Relaxed surfaces of YHf4N6 (C2/m)

Miller indices refer to the conventional cell with roughly a = 5.6 Å, b = 9.7 Å, c = 5.5 Å, beta = 109.9°. A slab's termination, or an adsorbate's site, needn't be the most stable one. Unless it was free, the lattice is the bulk crystal's, which may come from another functional.

A (10-1) slab with Cl added as an adsorbate (ClHf16N24Y4), relaxed in r2SCAN with the first 22 atoms held:
45
Lattice="6.4073 0 0 0 9.8132 0 0 0 22.1474" pbc="T T F"
Y 1.615 4.907 6.203
N 3.234 0 6.293
N 6.379 0 6.399
N 0.093 3.011 6.499
N 3.139 3.015 6.51
N 0.093 6.802 6.499
N 3.139 6.798 6.51
Hf 1.651 1.556 6.631
Hf 4.781 1.663 6.558
Hf 4.781 8.151 6.558
Hf 1.651 8.257 6.631
N 1.614 4.907 8.473
Hf 0 3.359 8.626
Hf 0 6.454 8.626
Y 6.355 0 8.718
N 1.564 1.781 8.723
N 4.832 1.807 8.652
Hf 3.2 3.319 8.685
N 4.801 4.907 8.674
Hf 3.2 6.494 8.685
N 1.564 8.032 8.723
N 4.832 8.006 8.652
N 6.404 0.02 10.948
N 3.227 3.123 10.937
Y 4.789 4.944 10.945
N 3.247 6.724 10.892
Hf 1.596 1.579 10.994
N 6.357 3.108 11.016
N 6.372 6.708 10.969
Hf 1.645 8.203 10.974
Hf 4.78 8.262 11.047
Hf 4.787 1.548 11.067
N 3.186 0.004 11.216
Hf 3.128 3.371 13.038
N 1.644 7.919 13.043
N 1.647 1.904 13.141
Hf 0.008 3.259 13.102
Hf 0.048 6.576 13.06
N 4.781 7.929 13.076
N 4.697 1.912 13.163
N 4.805 4.923 13.252
Hf 3.18 6.525 13.327
N 1.582 4.928 13.378
Y 3.189 9.776 13.576
Cl 3.187 7.664 15.656

A (10-1) slab with Cl added as an adsorbate (ClHf16N24Y4), relaxed in r2SCAN with the first 22 atoms held:
45
Lattice="6.4073 0 0 0 9.8132 0 0 0 22.1474" pbc="T T F"
Y 1.615 4.907 6.203
N 3.234 0 6.293
N 6.379 0 6.399
N 0.093 3.011 6.499
N 3.139 3.015 6.51
N 0.093 6.802 6.499
N 3.139 6.798 6.51
Hf 1.651 1.556 6.631
Hf 4.781 1.663 6.558
Hf 4.781 8.151 6.558
Hf 1.651 8.257 6.631
N 1.614 4.907 8.473
Hf 0 3.359 8.626
Hf 0 6.454 8.626
Y 6.355 0 8.718
N 1.564 1.781 8.723
N 4.832 1.807 8.652
Hf 3.2 3.319 8.685
N 4.801 4.907 8.674
Hf 3.2 6.494 8.685
N 1.564 8.032 8.723
N 4.832 8.006 8.652
N 3.226 3.135 10.923
N 6.349 3.065 10.919
Y 4.917 4.871 10.948
N 3.242 6.702 10.92
N 6.401 0.014 10.968
Hf 1.542 1.646 10.986
N 6.371 6.73 11.005
Hf 1.6 8.242 10.974
Hf 4.786 8.273 11.045
Hf 4.798 1.581 11.061
N 3.179 0.001 11.193
Hf 3.093 3.383 13.014
Hf 3.15 6.467 13.021
N 1.635 1.913 13.117
N 4.646 1.904 13.136
Hf 0.029 6.571 13.104
N 1.658 7.93 13.12
N 4.7 7.927 13.14
N 4.801 4.923 13.228
N 1.552 4.935 13.326
Y 3.157 0.031 13.472
Hf 6.367 3.209 13.451
Cl 6.307 3.09 15.853

A (10-1) slab with Cl added as an adsorbate (ClHf16N24Y4), relaxed in r2SCAN with the first 22 atoms held:
45
Lattice="6.4073 0 0 0 9.8132 0 0 0 22.1474" pbc="T T F"
Y 1.615 4.907 6.203
N 3.234 0 6.293
N 6.379 0 6.399
N 0.093 3.011 6.499
N 3.139 3.015 6.51
N 0.093 6.802 6.499
N 3.139 6.798 6.51
Hf 1.651 1.556 6.631
Hf 4.781 1.663 6.558
Hf 4.781 8.151 6.558
Hf 1.651 8.257 6.631
N 1.614 4.907 8.473
Hf 0 3.359 8.626
Hf 0 6.454 8.626
Y 6.355 0 8.718
N 1.564 1.781 8.723
N 4.832 1.807 8.652
Hf 3.2 3.319 8.685
N 4.801 4.907 8.674
Hf 3.2 6.494 8.685
N 1.564 8.032 8.723
N 4.832 8.006 8.652
N 3.235 3.121 10.923
Y 4.849 4.907 10.928
N 3.235 6.692 10.923
N 6.405 0 10.959
Hf 1.609 1.577 10.991
N 6.364 3.098 10.993
N 6.364 6.716 10.993
Hf 1.609 8.237 10.99
Hf 4.779 1.538 11.066
Hf 4.779 8.275 11.066
N 3.184 0 11.151
Hf 3.142 3.352 13.043
Hf 3.142 6.462 13.043
N 1.651 1.915 13.094
N 4.71 1.921 13.123
Hf 0.018 3.246 13.099
Hf 0.018 6.568 13.099
N 1.651 7.899 13.094
N 4.71 7.892 13.123
N 4.816 4.906 13.227
N 1.563 4.907 13.343
Y 3.177 0.001 13.674
Cl 3.106 0.002 16.171
